Relaxed structures from a DFT study of gaseous Al(SiH3)Cl2; name: dichloro(silyl)aluminium

They can include metastable forms and fragments. An ion may have rearranged or come apart. Learned potentials proposed many of the starting structures.

The neutral form of Al(SiH3)Cl2 (1 Al, 2 Cl, 3 H and 1 Si atoms, singlet), relaxed in ωB97X-D3(BJ):
7
pbc="F F F"
Al 0.819 -0.348 -0.931
Si -0.73 0.312 0.803
H 0.026 0.61 2.046
H -1.49 1.522 0.405
H -1.682 -0.791 1.087
Cl 1.362 0.937 -2.485
Cl 1.695 -2.242 -0.924

The cation of Al(SiH3)Cl2 (1 Al, 2 Cl, 3 H and 1 Si atoms, charge +1, doublet), relaxed in ωB97X-D3(BJ):
7
pbc="F F F"
Al 0.537 0.909 1.071
Si -0.437 -0.732 -0.928
H 0.778 -1.009 -1.712
H -0.865 -1.751 0.052
H -1.48 0.116 -1.526
Cl 2.476 0.397 1.364
Cl -1.01 2.069 1.679

The anion of Al(SiH3)Cl2 (1 Al, 2 Cl, 3 H and 1 Si atoms, charge -1, doublet), relaxed in ωB97X-D3(BJ):
7
pbc="F F F"
Al 0.463 0.293 1.415
Si -0.371 -0.643 -0.707
H 0.43 -1.818 -1.189
H -1.768 -1.184 -0.607
H -0.423 0.271 -1.899
Cl -0.819 2.007 1.938
Cl 2.49 1.075 1.05
